Relaxed structures from a DFT study of an adlayer of Al(CH3) on Mo(110)

They can include metastable forms and reference structures, such as a clean host or a free molecule. Learned potentials proposed many of the starting structures, and made any amorphous part.

A slab (AlCH3Mo64), relaxed in rev-vdW-DF2 with the first 32 atoms held:
69
Lattice="10.9074 0 0 -3.6358 10.2836 0 0 0 25" pbc="T T F"
Mo 0 0 6
Mo 2.727 0 6
Mo 5.454 0 6
Mo 8.181 0 6
Mo -0.909 2.571 6
Mo 1.818 2.571 6
Mo 4.545 2.571 6
Mo 7.272 2.571 6
Mo -1.818 5.142 6
Mo 0.909 5.142 6
Mo 3.636 5.142 6
Mo 6.363 5.142 6
Mo -2.727 7.713 6
Mo 0 7.713 6
Mo 2.727 7.713 6
Mo 5.454 7.713 6
Mo 0.909 1.285 8.226
Mo 3.636 1.285 8.226
Mo 6.363 1.285 8.226
Mo 9.089 1.285 8.226
Mo 0 3.856 8.226
Mo 2.727 3.856 8.226
Mo 5.454 3.856 8.226
Mo 8.181 3.856 8.226
Mo -0.909 6.427 8.226
Mo 1.818 6.427 8.226
Mo 4.545 6.427 8.226
Mo 7.272 6.427 8.226
Mo -1.818 8.998 8.226
Mo 0.909 8.998 8.226
Mo 3.636 8.998 8.226
Mo 6.363 8.998 8.226
Mo 0.918 5.155 10.441
Mo 4.536 10.271 10.441
Mo 2.721 0.004 10.472
Mo 5.449 0.001 10.464
Mo -0.909 2.571 10.452
Mo 1.825 2.571 10.46
Mo 4.545 2.571 10.461
Mo 7.265 2.571 10.46
Mo -1.821 5.148 10.46
Mo 3.64 5.141 10.465
Mo 6.369 5.138 10.472
Mo -2.727 7.713 10.461
Mo -0.002 7.717 10.464
Mo 2.727 7.713 10.459
Mo 5.456 7.709 10.465
Mo -3.633 10.278 10.46
Mo 3.63 1.285 12.603
Mo 6.351 1.303 12.611
Mo 9.067 1.253 12.587
Mo 2.738 3.839 12.611
Mo 0.023 3.889 12.587
Mo 5.459 3.857 12.603
Mo -0.929 6.432 12.611
Mo 1.812 6.419 12.592
Mo 4.533 6.435 12.605
Mo 7.273 6.422 12.603
Mo -1.819 9.004 12.603
Mo 0.92 8.99 12.605
Mo 3.642 9.007 12.592
Mo 6.383 8.993 12.611
Mo 0.888 1.301 12.654
Mo 8.203 3.841 12.654
Al -0.906 2.57 14.69
C -0.905 2.563 16.654
H 9.268 1.839 17.038
H 0.087 2.288 17.041
H -1.165 3.559 17.046

A slab (AlCH3Mo64), relaxed in rev-vdW-DF2 with the first 32 atoms held:
69
Lattice="10.9074 0 0 -3.6358 10.2836 0 0 0 25" pbc="T T F"
Mo 0 0 6
Mo 2.727 0 6
Mo 5.454 0 6
Mo 8.181 0 6
Mo -0.909 2.571 6
Mo 1.818 2.571 6
Mo 4.545 2.571 6
Mo 7.272 2.571 6
Mo -1.818 5.142 6
Mo 0.909 5.142 6
Mo 3.636 5.142 6
Mo 6.363 5.142 6
Mo -2.727 7.713 6
Mo 0 7.713 6
Mo 2.727 7.713 6
Mo 5.454 7.713 6
Mo 0.909 1.285 8.226
Mo 3.636 1.285 8.226
Mo 6.363 1.285 8.226
Mo 9.089 1.285 8.226
Mo 0 3.856 8.226
Mo 2.727 3.856 8.226
Mo 5.454 3.856 8.226
Mo 8.181 3.856 8.226
Mo -0.909 6.427 8.226
Mo 1.818 6.427 8.226
Mo 4.545 6.427 8.226
Mo 7.272 6.427 8.226
Mo -1.818 8.998 8.226
Mo 0.909 8.998 8.226
Mo 3.636 8.998 8.226
Mo 6.363 8.998 8.226
Mo 7.263 2.558 10.441
Mo 0.009 7.726 10.441
Mo 0 0 10.461
Mo 2.725 0.004 10.465
Mo 5.454 0 10.459
Mo -0.906 2.565 10.461
Mo 1.812 2.575 10.472
Mo 4.54 2.571 10.464
Mo -1.818 5.142 10.452
Mo 0.916 5.141 10.46
Mo 3.636 5.142 10.461
Mo 6.356 5.142 10.461
Mo -2.73 7.719 10.46
Mo 2.731 7.712 10.465
Mo 5.46 7.709 10.472
Mo 4.547 10.28 10.465
Mo 0.908 1.29 12.604
Mo 3.647 1.278 12.605
Mo 6.369 1.294 12.593
Mo 9.11 1.281 12.611
Mo 8.158 3.824 12.587
Mo 2.721 3.855 12.603
Mo 5.443 3.874 12.61
Mo 1.829 6.41 12.611
Mo 4.55 6.428 12.603
Mo -0.886 6.46 12.586
Mo -1.838 9.003 12.611
Mo 0.903 8.99 12.592
Mo 3.625 9.006 12.605
Mo 6.364 8.992 12.603
Mo -0.022 3.872 12.654
Mo 7.293 6.412 12.654
Al -1.814 5.141 14.69
C -1.819 5.145 16.653
H 8.454 4.333 17.039
H -0.8 5.003 17.045
H 8.7 6.099 17.038

A slab (AlCH3Mo64), relaxed in rev-vdW-DF2 with the first 32 atoms held:
69
Lattice="10.9074 0 0 -3.6358 10.2836 0 0 0 25" pbc="T T F"
Mo 0 0 6
Mo 2.727 0 6
Mo 5.454 0 6
Mo 8.181 0 6
Mo -0.909 2.571 6
Mo 1.818 2.571 6
Mo 4.545 2.571 6
Mo 7.272 2.571 6
Mo -1.818 5.142 6
Mo 0.909 5.142 6
Mo 3.636 5.142 6
Mo 6.363 5.142 6
Mo -2.727 7.713 6
Mo 0 7.713 6
Mo 2.727 7.713 6
Mo 5.454 7.713 6
Mo 0.909 1.285 8.226
Mo 3.636 1.285 8.226
Mo 6.363 1.285 8.226
Mo 9.089 1.285 8.226
Mo 0 3.856 8.226
Mo 2.727 3.856 8.226
Mo 5.454 3.856 8.226
Mo 8.181 3.856 8.226
Mo -0.909 6.427 8.226
Mo 1.818 6.427 8.226
Mo 4.545 6.427 8.226
Mo 7.272 6.427 8.226
Mo -1.818 8.998 8.226
Mo 0.909 8.998 8.226
Mo 3.636 8.998 8.226
Mo 6.363 8.998 8.226
Mo 7.263 2.558 10.441
Mo 0.009 7.725 10.441
Mo 0 0 10.461
Mo 2.725 0.004 10.464
Mo 5.454 0 10.459
Mo -0.906 2.565 10.46
Mo 1.812 2.575 10.472
Mo 4.54 2.572 10.464
Mo -1.818 5.142 10.452
Mo 0.916 5.141 10.46
Mo 3.636 5.142 10.461
Mo 6.356 5.142 10.46
Mo -2.73 7.719 10.46
Mo 2.731 7.712 10.465
Mo 5.46 7.708 10.472
Mo 4.547 10.28 10.465
Mo 0.908 1.291 12.603
Mo 3.647 1.277 12.605
Mo 6.369 1.294 12.592
Mo 9.11 1.281 12.611
Mo 8.158 3.824 12.587
Mo 2.721 3.856 12.603
Mo 5.442 3.874 12.61
Mo 1.829 6.41 12.611
Mo 4.55 6.428 12.603
Mo -0.886 6.46 12.587
Mo -1.838 9.003 12.61
Mo 0.903 8.99 12.592
Mo 3.624 9.006 12.605
Mo 6.364 8.993 12.603
Mo -0.021 3.871 12.654
Mo 7.294 6.412 12.654
Al -1.814 5.139 14.69
C -1.812 5.138 16.653
H -0.969 4.546 17.041
H 8.161 4.703 17.041
H -1.722 6.163 17.041

A slab (Al4C4H12Mo64), relaxed in rev-vdW-DF2 with the first 32 atoms held:
84
Lattice="10.9074 0 0 -3.6358 10.2836 0 0 0 25" pbc="T T F"
Mo 0 0 6
Mo 2.727 0 6
Mo 5.454 0 6
Mo 8.181 0 6
Mo -0.909 2.571 6
Mo 1.818 2.571 6
Mo 4.545 2.571 6
Mo 7.272 2.571 6
Mo -1.818 5.142 6
Mo 0.909 5.142 6
Mo 3.636 5.142 6
Mo 6.363 5.142 6
Mo -2.727 7.713 6
Mo 0 7.713 6
Mo 2.727 7.713 6
Mo 5.454 7.713 6
Mo 0.909 1.285 8.226
Mo 3.636 1.285 8.226
Mo 6.363 1.285 8.226
Mo 9.089 1.285 8.226
Mo 0 3.856 8.226
Mo 2.727 3.856 8.226
Mo 5.454 3.856 8.226
Mo 8.181 3.856 8.226
Mo -0.909 6.427 8.226
Mo 1.818 6.427 8.226
Mo 4.545 6.427 8.226
Mo 7.272 6.427 8.226
Mo -1.818 8.998 8.226
Mo 0.909 8.998 8.226
Mo 3.636 8.998 8.226
Mo 6.363 8.998 8.226
Mo 2.734 0.022 10.441
Mo 5.466 0.018 10.424
Mo 9.991 2.549 10.441
Mo 7.259 2.553 10.424
Mo 6.344 5.128 10.441
Mo 2.745 7.727 10.441
Mo 1.808 2.577 10.469
Mo 4.529 2.582 10.468
Mo 0.898 5.15 10.479
Mo 3.627 5.15 10.469
Mo 9.086 5.137 10.451
Mo -2.716 7.705 10.479
Mo 0.004 7.718 10.451
Mo 5.463 7.705 10.469
Mo -3.626 10.278 10.469
Mo 4.561 10.272 10.468
Mo 8.131 3.786 12.55
Mo 0.959 9.069 12.549
Mo 0.909 1.285 12.628
Mo 3.609 1.301 12.617
Mo 6.363 1.285 12.569
Mo 9.116 1.27 12.617
Mo 5.431 3.877 12.617
Mo 4.545 6.427 12.629
Mo 3.659 8.978 12.617
Mo -0.065 3.809 12.653
Mo 2.698 3.877 12.663
Mo 7.249 6.351 12.657
Mo 1.841 6.504 12.657
Mo -1.753 9.045 12.653
Mo 6.392 8.978 12.663
Mo -0.909 6.427 12.786
Al 1.064 5.029 14.732
Al 8.027 7.825 14.732
Al 8.953 4.955 14.754
Al 0.137 7.9 14.753
C 8.69 4.541 16.665
C 1.361 4.757 16.665
C 7.734 8.085 16.668
C 0.401 8.32 16.663
H 8.938 3.483 16.842
H 2.448 4.702 16.839
H 0.121 9.37 16.844
H 7.635 4.696 16.939
H 6.649 8.057 16.859
H 1.462 8.199 16.928
H 0.915 3.802 16.982
H -2.798 9.075 16.969
H -1.591 5.155 17.328
H 0.953 5.559 17.295
H 8.214 7.324 17.297
H -0.2 7.686 17.331

A slab (Al4C4H12Mo64), relaxed in rev-vdW-DF2 with the first 32 atoms held:
84
Lattice="10.9074 0 0 -3.6358 10.2836 0 0 0 25" pbc="T T F"
Mo 0 0 6
Mo 2.727 0 6
Mo 5.454 0 6
Mo 8.181 0 6
Mo -0.909 2.571 6
Mo 1.818 2.571 6
Mo 4.545 2.571 6
Mo 7.272 2.571 6
Mo -1.818 5.142 6
Mo 0.909 5.142 6
Mo 3.636 5.142 6
Mo 6.363 5.142 6
Mo -2.727 7.713 6
Mo 0 7.713 6
Mo 2.727 7.713 6
Mo 5.454 7.713 6
Mo 0.909 1.285 8.226
Mo 3.636 1.285 8.226
Mo 6.363 1.285 8.226
Mo 9.089 1.285 8.226
Mo 0 3.856 8.226
Mo 2.727 3.856 8.226
Mo 5.454 3.856 8.226
Mo 8.181 3.856 8.226
Mo -0.909 6.427 8.226
Mo 1.818 6.427 8.226
Mo 4.545 6.427 8.226
Mo 7.272 6.427 8.226
Mo -1.818 8.998 8.226
Mo 0.909 8.998 8.226
Mo 3.636 8.998 8.226
Mo 6.363 8.998 8.226
Mo 5.457 0.016 10.435
Mo 7.258 2.562 10.443
Mo 9.985 2.56 10.442
Mo 9.089 5.133 10.449
Mo 0.91 5.151 10.449
Mo 0.013 7.724 10.442
Mo 2.74 7.721 10.443
Mo 4.541 10.268 10.435
Mo 2.72 0.009 10.463
Mo 1.808 2.574 10.47
Mo 4.537 2.576 10.463
Mo 3.633 5.147 10.475
Mo 6.366 5.137 10.475
Mo -2.717 7.71 10.469
Mo 5.462 7.708 10.463
Mo -3.629 10.275 10.463
Mo 9.055 1.236 12.577
Mo 3.6 1.309 12.622
Mo 6.359 1.29 12.599
Mo 8.148 3.786 12.646
Mo 2.733 3.871 12.643
Mo 5.438 3.867 12.627
Mo 4.561 6.417 12.627
Mo 7.266 6.413 12.643
Mo 1.851 6.499 12.645
Mo -1.817 9.023 12.649
Mo 0.943 9.048 12.578
Mo 3.64 8.994 12.598
Mo 6.398 8.975 12.621
Mo 0.908 1.262 12.65
Mo -0.028 3.841 12.672
Mo -0.881 6.442 12.67
Al 10.033 2.469 14.735
Al 1.05 5.017 14.742
Al 8.95 5.269 14.744
Al -0.043 7.815 14.734
C 9.979 1.997 16.648
C -0.017 8.283 16.648
C 1.543 5.016 16.657
C 8.483 5.281 16.666
H 10.298 0.951 16.77
H -0.754 9.081 16.834
H 2.136 4.107 16.851
H 7.671 4.563 16.855
H 2.172 5.888 16.891
H 8.118 6.287 16.928
H 0.975 8.666 16.933
H 8.957 2.09 17.045
H -0.265 2.634 17.251
H -1.585 5.035 17.331
H 0.682 5.017 17.34
H -0.259 7.43 17.298

A slab (Al4C4H12Mo64), relaxed in rev-vdW-DF2 with the first 32 atoms held:
84
Lattice="10.9074 0 0 -3.6358 10.2836 0 0 0 25" pbc="T T F"
Mo 0 0 6
Mo 2.727 0 6
Mo 5.454 0 6
Mo 8.181 0 6
Mo -0.909 2.571 6
Mo 1.818 2.571 6
Mo 4.545 2.571 6
Mo 7.272 2.571 6
Mo -1.818 5.142 6
Mo 0.909 5.142 6
Mo 3.636 5.142 6
Mo 6.363 5.142 6
Mo -2.727 7.713 6
Mo 0 7.713 6
Mo 2.727 7.713 6
Mo 5.454 7.713 6
Mo 0.909 1.285 8.226
Mo 3.636 1.285 8.226
Mo 6.363 1.285 8.226
Mo 9.089 1.285 8.226
Mo 0 3.856 8.226
Mo 2.727 3.856 8.226
Mo 5.454 3.856 8.226
Mo 8.181 3.856 8.226
Mo -0.909 6.427 8.226
Mo 1.818 6.427 8.226
Mo 4.545 6.427 8.226
Mo 7.272 6.427 8.226
Mo -1.818 8.998 8.226
Mo 0.909 8.998 8.226
Mo 3.636 8.998 8.226
Mo 6.363 8.998 8.226
Mo 4.563 2.585 10.441
Mo 0.916 5.164 10.441
Mo 3.648 5.159 10.423
Mo 5.441 7.695 10.423
Mo 8.173 7.691 10.441
Mo 4.526 10.27 10.441
Mo 2.715 0.008 10.479
Mo 5.445 0.008 10.469
Mo -0.898 2.563 10.479
Mo 1.821 2.576 10.451
Mo 7.281 2.563 10.469
Mo -1.808 5.135 10.47
Mo 6.378 5.13 10.468
Mo -0.011 7.719 10.469
Mo 2.711 7.724 10.468
Mo 7.268 10.279 10.451
Mo 2.777 3.927 12.55
Mo 6.312 8.927 12.549
Mo 6.363 1.285 12.629
Mo 5.477 3.836 12.617
Mo -0.909 6.427 12.629
Mo 1.791 6.442 12.617
Mo 4.545 6.427 12.569
Mo 7.299 6.412 12.617
Mo 3.612 9.018 12.617
Mo 9.066 1.208 12.653
Mo 3.658 1.363 12.654
Mo 8.209 3.837 12.662
Mo 0.065 3.903 12.657
Mo -1.883 8.951 12.657
Mo 0.881 9.018 12.662
Mo 0.909 1.286 12.786
Al 9.844 2.678 14.731
Al -0.749 10.172 14.732
Al 1.953 2.759 14.754
Al 7.144 10.091 14.753
C 9.493 2.884 16.663
C 2.248 3.142 16.667
C 6.83 9.704 16.661
C -0.399 9.973 16.665
H 3.325 3.294 16.841
H 9.185 3.925 16.848
H 0.037 8.975 16.83
H 5.747 9.61 16.84
H 7.305 8.747 16.929
H 3.97 0.442 16.995
H 8.665 2.223 16.96
H 1.723 4.067 16.952
H -0.051 0.201 17.33
H 1.907 2.329 17.324
H -0.547 2.664 17.3
H -1.296 10.064 17.292

A slab (Al4C4H12Mo64), relaxed in rev-vdW-DF2 with the first 32 atoms held:
84
Lattice="10.9074 0 0 -3.6358 10.2836 0 0 0 25" pbc="T T F"
Mo 0 0 6
Mo 2.727 0 6
Mo 5.454 0 6
Mo 8.181 0 6
Mo -0.909 2.571 6
Mo 1.818 2.571 6
Mo 4.545 2.571 6
Mo 7.272 2.571 6
Mo -1.818 5.142 6
Mo 0.909 5.142 6
Mo 3.636 5.142 6
Mo 6.363 5.142 6
Mo -2.727 7.713 6
Mo 0 7.713 6
Mo 2.727 7.713 6
Mo 5.454 7.713 6
Mo 0.909 1.285 8.226
Mo 3.636 1.285 8.226
Mo 6.363 1.285 8.226
Mo 9.089 1.285 8.226
Mo 0 3.856 8.226
Mo 2.727 3.856 8.226
Mo 5.454 3.856 8.226
Mo 8.181 3.856 8.226
Mo -0.909 6.427 8.226
Mo 1.818 6.427 8.226
Mo 4.545 6.427 8.226
Mo 7.272 6.427 8.226
Mo -1.818 8.998 8.226
Mo 0.909 8.998 8.226
Mo 3.636 8.998 8.226
Mo 6.363 8.998 8.226
Mo 5.457 0.015 10.443
Mo 8.194 0.009 10.435
Mo 7.258 2.563 10.435
Mo 9.995 2.556 10.443
Mo 0.901 5.138 10.449
Mo 9.084 5.126 10.442
Mo 0.008 7.717 10.449
Mo 2.733 7.729 10.442
Mo 1.812 2.573 10.475
Mo 4.538 2.577 10.463
Mo 6.352 5.145 10.463
Mo 3.629 5.151 10.47
Mo -2.721 7.704 10.469
Mo 5.464 7.71 10.463
Mo -3.629 10.278 10.463
Mo -0.903 10.282 10.475
Mo 0.924 1.274 12.627
Mo 3.62 1.297 12.627
Mo 6.357 1.288 12.599
Mo 9.095 1.284 12.598
Mo -0.056 3.802 12.646
Mo 2.715 3.846 12.643
Mo 8.145 3.808 12.578
Mo 5.42 3.882 12.622
Mo 7.249 6.418 12.65
Mo -1.807 9.009 12.643
Mo 3.672 9.047 12.577
Mo 6.397 8.973 12.622
Mo 0.964 9.053 12.645
Mo -0.914 6.396 12.671
Mo 4.566 6.437 12.651
Mo 1.823 6.459 12.672
Al 1.077 5.051 14.743
Al 8.983 5.144 14.734
Al 2.832 7.716 14.734
Al -0.168 7.803 14.743
C 8.553 4.947 16.647
C 3.256 7.933 16.647
C 1.242 4.595 16.66
C -0.334 8.254 16.661
H 7.528 5.31 16.826
H 4.337 7.785 16.797
H 0.665 3.687 16.888
H 8.592 3.886 16.938
H 2.305 4.385 16.866
H -1.404 8.391 16.888
H 0.183 9.203 16.872
H 3.003 8.95 16.983
H 0.913 5.394 17.339
H -1.67 5.51 17.298
H 2.716 7.215 17.282
H 0.065 7.486 17.338

A slab (Al6C6H18Mo64), relaxed in rev-vdW-DF2 with the first 32 atoms held:
94
Lattice="10.9074 0 0 -3.6358 10.2836 0 0 0 25" pbc="T T F"
Mo 0 0 6
Mo 2.727 0 6
Mo 5.454 0 6
Mo 8.181 0 6
Mo -0.909 2.571 6
Mo 1.818 2.571 6
Mo 4.545 2.571 6
Mo 7.272 2.571 6
Mo -1.818 5.142 6
Mo 0.909 5.142 6
Mo 3.636 5.142 6
Mo 6.363 5.142 6
Mo -2.727 7.713 6
Mo 0 7.713 6
Mo 2.727 7.713 6
Mo 5.454 7.713 6
Mo 0.909 1.285 8.226
Mo 3.636 1.285 8.226
Mo 6.363 1.285 8.226
Mo 9.089 1.285 8.226
Mo 0 3.856 8.226
Mo 2.727 3.856 8.226
Mo 5.454 3.856 8.226
Mo 8.181 3.856 8.226
Mo -0.909 6.427 8.226
Mo 1.818 6.427 8.226
Mo 4.545 6.427 8.226
Mo 7.272 6.427 8.226
Mo -1.818 8.998 8.226
Mo 0.909 8.998 8.226
Mo 3.636 8.998 8.226
Mo 6.363 8.998 8.226
Mo 2.725 0.015 10.442
Mo 7.257 2.549 10.424
Mo 6.355 5.13 10.441
Mo 3.643 5.153 10.441
Mo 2.742 7.734 10.424
Mo 7.274 10.269 10.442
Mo 5.441 0.005 10.475
Mo -0.901 2.55 10.453
Mo 1.822 2.589 10.46
Mo 4.538 2.59 10.46
Mo -1.808 5.14 10.466
Mo 0.899 5.144 10.467
Mo -0.008 7.733 10.453
Mo 5.461 7.693 10.46
Mo 8.177 7.695 10.46
Mo 4.558 10.279 10.475
Mo 8.151 3.779 12.539
Mo 1.847 6.504 12.539
Mo 6.374 1.278 12.612
Mo 9.085 1.258 12.634
Mo 5.434 3.861 12.62
Mo 4.565 6.423 12.62
Mo 0.913 9.025 12.634
Mo 3.625 9.005 12.612
Mo 0.922 1.292 12.657
Mo 3.646 1.363 12.661
Mo 2.739 3.933 12.675
Mo 7.26 6.351 12.675
Mo 6.353 8.921 12.662
Mo -1.831 8.991 12.657
Mo -0.021 3.85 12.75
Mo -0.888 6.433 12.75
Al 10.73 0.168 14.747
Al 9.019 4.844 14.748
Al 0.98 5.438 14.747
Al -0.73 10.114 14.747
Al 1.749 2.58 14.785
Al -2.656 7.702 14.785
C 10.071 0.258 16.608
H 9.334 1.076 16.647
C 8.758 4.266 16.619
C 1.234 6.014 16.62
H 0.668 9.201 16.642
C -0.067 10.022 16.607
H 9.127 3.234 16.716
H 0.851 7.041 16.72
C 1.8 2.718 16.766
C 8.204 7.565 16.767
H 4.096 0.667 16.869
H 7.684 4.266 16.863
H 2.308 6.029 16.863
H 5.913 9.611 16.873
H 0.83 3.071 17.148
H 2.575 3.428 17.091
H 7.421 6.864 17.094
H -1.737 7.2 17.146
H 2.011 1.748 17.232
H -2.902 8.538 17.233
H -0.061 0.46 17.361
H -1.628 4.891 17.357
H 0.723 5.38 17.356
H -0.84 9.823 17.362

A slab (Al6C6H18Mo64), relaxed in rev-vdW-DF2 with the first 32 atoms held:
94
Lattice="10.9074 0 0 -3.6358 10.2836 0 0 0 25" pbc="T T F"
Mo 0 0 6
Mo 2.727 0 6
Mo 5.454 0 6
Mo 8.181 0 6
Mo -0.909 2.571 6
Mo 1.818 2.571 6
Mo 4.545 2.571 6
Mo 7.272 2.571 6
Mo -1.818 5.142 6
Mo 0.909 5.142 6
Mo 3.636 5.142 6
Mo 6.363 5.142 6
Mo -2.727 7.713 6
Mo 0 7.713 6
Mo 2.727 7.713 6
Mo 5.454 7.713 6
Mo 0.909 1.285 8.226
Mo 3.636 1.285 8.226
Mo 6.363 1.285 8.226
Mo 9.089 1.285 8.226
Mo 0 3.856 8.226
Mo 2.727 3.856 8.226
Mo 5.454 3.856 8.226
Mo 8.181 3.856 8.226
Mo -0.909 6.427 8.226
Mo 1.818 6.427 8.226
Mo 4.545 6.427 8.226
Mo 7.272 6.427 8.226
Mo -1.818 8.998 8.226
Mo 0.909 8.998 8.226
Mo 3.636 8.998 8.226
Mo 6.363 8.998 8.226
Mo 5.456 0.017 10.435
Mo 0.008 7.723 10.441
Mo 2.737 7.728 10.435
Mo 5.452 7.696 10.435
Mo 4.534 10.269 10.435
Mo 7.264 10.273 10.441
Mo 2.716 0.013 10.459
Mo 1.804 2.587 10.46
Mo 4.536 2.579 10.474
Mo 7.273 2.559 10.459
Mo 9.996 2.559 10.456
Mo -1.804 5.126 10.46
Mo 6.371 5.133 10.474
Mo 0.912 5.153 10.456
Mo 3.635 5.154 10.459
Mo -2.716 7.7 10.459
Mo 9.05 1.2 12.637
Mo 3.633 1.307 12.638
Mo 6.351 1.3 12.61
Mo 5.454 3.856 12.646
Mo 4.556 6.413 12.61
Mo 7.274 6.406 12.638
Mo 1.857 6.513 12.638
Mo 6.341 8.928 12.57
Mo 3.636 8.998 12.607
Mo 0.93 9.068 12.57
Mo 0.871 1.265 12.693
Mo 8.172 3.789 12.668
Mo 0 3.856 12.72
Mo 2.735 3.924 12.668
Mo -0.871 6.448 12.693
Mo -1.818 8.998 12.672
Al -0.14 7.936 14.742
Al -3.495 10.06 14.742
Al 2.025 2.358 14.763
Al 9.887 2.516 14.782
Al 1.02 5.196 14.782
Al 8.883 5.354 14.763
C 2.658 2.239 16.631
C 8.251 5.473 16.631
C -0.055 8.508 16.629
C 7.328 9.487 16.628
H 3.373 1.401 16.676
H 7.536 6.312 16.678
H 7.648 8.437 16.691
H -0.373 9.559 16.693
C 9.664 2.389 16.752
C 1.242 5.321 16.752
H 3.2 3.153 16.913
H 7.708 4.56 16.913
H 8.638 2.048 16.967
H 2.269 5.659 16.969
H 0.975 8.44 17.011
H 6.298 9.553 17.011
H -0.549 1.676 17.212
H -1.1 3.364 17.235
H 1.095 4.346 17.235
H 0.549 6.035 17.213
H -0.712 7.918 17.284
H -2.923 10.078 17.284
H 1.865 2.058 17.371
H -1.863 5.652 17.371

A slab (Al6C6H18Mo64), relaxed in rev-vdW-DF2 with the first 32 atoms held:
94
Lattice="10.9074 0 0 -3.6358 10.2836 0 0 0 25" pbc="T T F"
Mo 0 0 6
Mo 2.727 0 6
Mo 5.454 0 6
Mo 8.181 0 6
Mo -0.909 2.571 6
Mo 1.818 2.571 6
Mo 4.545 2.571 6
Mo 7.272 2.571 6
Mo -1.818 5.142 6
Mo 0.909 5.142 6
Mo 3.636 5.142 6
Mo 6.363 5.142 6
Mo -2.727 7.713 6
Mo 0 7.713 6
Mo 2.727 7.713 6
Mo 5.454 7.713 6
Mo 0.909 1.285 8.226
Mo 3.636 1.285 8.226
Mo 6.363 1.285 8.226
Mo 9.089 1.285 8.226
Mo 0 3.856 8.226
Mo 2.727 3.856 8.226
Mo 5.454 3.856 8.226
Mo 8.181 3.856 8.226
Mo -0.909 6.427 8.226
Mo 1.818 6.427 8.226
Mo 4.545 6.427 8.226
Mo 7.272 6.427 8.226
Mo -1.818 8.998 8.226
Mo 0.909 8.998 8.226
Mo 3.636 8.998 8.226
Mo 6.363 8.998 8.226
Mo 2.736 0.014 10.44
Mo 7.254 2.55 10.423
Mo 6.357 5.131 10.444
Mo 3.637 5.156 10.441
Mo 2.743 7.735 10.435
Mo 8.181 7.692 10.446
Mo 7.27 10.274 10.445
Mo 5.444 0.005 10.474
Mo 8.184 0.002 10.467
Mo 10 2.55 10.457
Mo 1.799 2.576 10.473
Mo 4.53 2.588 10.466
Mo -1.808 5.138 10.468
Mo 0.899 5.146 10.47
Mo 0.014 7.716 10.451
Mo 5.471 7.716 10.454
Mo 8.14 3.783 12.545
Mo 0.874 1.248 12.649
Mo 6.342 1.304 12.608
Mo 9.121 1.27 12.629
Mo 5.457 3.87 12.631
Mo 1.88 6.51 12.599
Mo 4.588 6.47 12.605
Mo -1.812 8.985 12.609
Mo 0.926 9.018 12.625
Mo 3.639 9.001 12.611
Mo 6.36 8.979 12.635
Mo 3.634 1.326 12.679
Mo -0.051 3.808 12.744
Mo 2.705 3.904 12.707
Mo -0.877 6.431 12.744
Mo 7.267 6.351 12.679
Al 8.904 4.941 14.741
Al -2.747 7.837 14.741
Al -0.775 10.046 14.738
Al 1.747 2.612 14.782
Al 3.846 5.016 14.762
Al 0.854 5.443 14.757
C 8.651 4.465 16.643
C -0.133 9.961 16.604
C 1.411 2.337 16.72
C 4.359 5.14 16.659
C 0.987 6.01 16.658
C 7.751 7.893 16.677
H 0.546 9.096 16.684
H 8.977 3.423 16.791
H 5.274 4.546 16.81
H 1.867 6.657 16.795
H 4.08 0.581 16.851
H 1.053 1.313 16.909
H 7.582 4.526 16.9
H 4.579 6.181 16.941
H 0.094 6.612 16.888
H 6.988 7.143 16.934
H 7.351 8.888 16.933
H 0.625 3.027 17.061
H 2.31 2.501 17.334
H 3.583 4.756 17.337
H -1.7 5.107 17.34
H -2.271 7.709 17.304
H -0.933 9.842 17.348
H 1.044 5.187 17.383

A slab (Al6C6H18Mo64), relaxed in rev-vdW-DF2 with the first 32 atoms held:
94
Lattice="10.9074 0 0 -3.6358 10.2836 0 0 0 25" pbc="T T F"
Mo 0 0 6
Mo 2.727 0 6
Mo 5.454 0 6
Mo 8.181 0 6
Mo -0.909 2.571 6
Mo 1.818 2.571 6
Mo 4.545 2.571 6
Mo 7.272 2.571 6
Mo -1.818 5.142 6
Mo 0.909 5.142 6
Mo 3.636 5.142 6
Mo 6.363 5.142 6
Mo -2.727 7.713 6
Mo 0 7.713 6
Mo 2.727 7.713 6
Mo 5.454 7.713 6
Mo 0.909 1.285 8.226
Mo 3.636 1.285 8.226
Mo 6.363 1.285 8.226
Mo 9.089 1.285 8.226
Mo 0 3.856 8.226
Mo 2.727 3.856 8.226
Mo 5.454 3.856 8.226
Mo 8.181 3.856 8.226
Mo -0.909 6.427 8.226
Mo 1.818 6.427 8.226
Mo 4.545 6.427 8.226
Mo 7.272 6.427 8.226
Mo -1.818 8.998 8.226
Mo 0.909 8.998 8.226
Mo 3.636 8.998 8.226
Mo 6.363 8.998 8.226
Mo 2.73 0.011 10.436
Mo 4.525 2.579 10.446
Mo 7.257 2.551 10.438
Mo 6.364 5.128 10.449
Mo 3.642 5.154 10.434
Mo -2.718 7.693 10.439
Mo 0.005 7.727 10.437
Mo 2.746 7.737 10.417
Mo 7.266 10.269 10.448
Mo 5.444 0.007 10.475
Mo 8.184 0.001 10.465
Mo 1.806 2.579 10.484
Mo 9.992 2.559 10.474
Mo -1.807 5.137 10.483
Mo 0.897 5.145 10.461
Mo 5.468 7.705 10.478
Mo 1.856 6.503 12.525
Mo 6.361 1.288 12.616
Mo 9.111 1.273 12.632
Mo 5.412 3.807 12.593
Mo 8.12 3.78 12.62
Mo 4.542 6.418 12.634
Mo -1.819 8.982 12.608
Mo 0.918 9.014 12.618
Mo 3.649 8.99 12.597
Mo 6.35 9.004 12.64
Mo 0.866 1.244 12.655
Mo 3.622 1.348 12.673
Mo 2.734 3.941 12.684
Mo 7.292 6.388 12.713
Mo -0.85 6.46 12.732
Mo -0.024 3.83 12.772
Al 1.064 5.434 14.74
Al -0.767 10.047 14.729
Al 1.736 2.581 14.762
Al 9.099 4.951 14.763
Al 6.131 5.264 14.753
Al 8.14 7.823 14.772
C 5.484 4.994 16.594
C 1.423 5.993 16.605
H 1.861 7.003 16.559
C -0.091 9.931 16.581
C 1.627 2.426 16.737
H 5.209 3.936 16.736
C 8.978 4.532 16.703
H 4.575 5.6 16.735
C 7.829 8.102 16.711
H 0.408 8.955 16.698
H 4.296 0.434 16.753
H 8.142 3.839 16.885
H 7.556 9.156 16.884
H 1.138 1.481 17.02
H -1.006 4.02 17.012
H 2.147 5.332 17.102
H 6.999 7.479 17.078
H 2.626 2.446 17.2
H 1.037 3.249 17.165
H 0.514 6.039 17.223
H 8.842 5.416 17.341
H -2.188 7.881 17.318
H 6.212 5.271 17.369
H -0.869 10.014 17.351
